Relaxed crystal structures

GaSiSe (R-3m), relaxed in r2SCAN+D4:
{"group": "R-3m", "cell": {"a": 3.8, "c": 33.428}, "sites": [["Se", "6c", 0, 0, 0.1169], ["Ga", "6c", 0, 0, 0.2501], ["Si", "6c", 0, 0, 0.3216]]}

GaAlSi2Se2 (P-3m1), relaxed in r2SCAN+D4:
{"group": "P-3m1", "cell": {"a": 3.799, "c": 22.405}, "sites": [["Si", "2c", 0, 0, 0.0524], ["Si", "2d", "1/3", "2/3", 0.0882], ["Al", "2d", "1/3", "2/3", 0.1966], ["Se", "2d", "1/3", "2/3", 0.7544], ["Se", "2d", "1/3", "2/3", 0.3953], ["Ga", "2c", 0, 0, 0.4459]]}

W2Si3As3S4 (P-6), relaxed in r2SCAN+D4:
{"group": "P-6", "cell": {"a": 6.338, "c": 14.732}, "sites": [["W", "1e", "2/3", "1/3", 0], ["W", "3j", 0.1669, 0.3337, 0], ["S", "2g", 0, 0, 0.1055], ["S", "6l", 0.5001, 0.0002, 0.1062], ["As", "2g", 0, 0, 0.3486], ["As", "2h", "1/3", "2/3", 0.3462], ["As", "2i", "2/3", "1/3", 0.3461], ["Si", "6l", 0.3349, 0, 0.4202]]}

W2Si3As3SeS3 (P-6), relaxed in r2SCAN+D4:
{"group": "P-6", "cell": {"a": 6.373, "c": 14.757}, "sites": [["W", "1e", "2/3", "1/3", 0], ["W", "3j", 0.168, 0.3378, 0], ["Se", "2g", 0, 0, 0.1154], ["S", "6l", 0.5015, 0.0004, 0.1055], ["As", "6l", 0.3329, -0.0001, 0.3477], ["Si", "6l", 0.6665, 0.0001, 0.4204]]}

W2Si3As3SeS3 (R3), relaxed in r2SCAN+D4:
{"group": "R3", "cell": {"a": 6.373, "c": 44.278}, "sites": [["W", "3a", 0, 0, 0.6667], ["W", "9b", 0.168, 0.3378, 0], ["Se", "3a", 0, 0, 0.0385], ["Se", "3a", 0, 0, 0.9616], ["S", "9b", 0.5015, 0.0004, 0.0352], ["S", "9b", 0.5015, 0.0004, 0.9649], ["As", "9b", 0.3331, 0, 0.1159], ["As", "9b", 0.3335, 0.0003, 0.2175], ["Si", "9b", 0.6666, -0.0001, 0.1402], ["Si", "9b", 0.6665, -0.0001, 0.1932]]}

W2Si3As3TeS3 (P-6), relaxed in r2SCAN+rVV10:
{"group": "P-6", "cell": {"a": 6.424, "c": 14.863}, "sites": [["W", "1e", "2/3", "1/3", 0], ["W", "3j", 0.1702, 0.3424, 0], ["Te", "2g", 0, 0, 0.1288], ["S", "6l", 0.5019, 0.0015, 0.1044], ["As", "6l", 0.3338, -0.0002, 0.3491], ["Si", "6l", 0.6673, 0.0001, 0.4208]]}

Mo2Si3As3SeS3 (P-6), relaxed in r2SCAN+D4:
{"group": "P-6", "cell": {"a": 6.375, "c": 14.695}, "sites": [["Mo", "1e", "2/3", "1/3", 0], ["Mo", "3j", 0.1679, 0.338, 0], ["Se", "2g", 0, 0, 0.1153], ["S", "6l", 0.5017, 0.0003, 0.1055], ["As", "6l", 0.3329, -0.0001, 0.3471], ["Si", "6l", 0.6665, 0.0001, 0.42]]}

W2Si3As3SeS3 (P-6), relaxed in r2SCAN+rVV10:
{"group": "P-6", "cell": {"a": 6.372, "c": 14.693}, "sites": [["W", "1e", "2/3", "1/3", 0], ["W", "3j", 0.1678, 0.3378, 0], ["Se", "2g", 0, 0, 0.116], ["S", "6l", 0.5017, 0.0003, 0.106], ["As", "6l", 0.3328, -0.0001, 0.3467], ["Si", "6l", 0.6665, 0.0001, 0.4199]]}
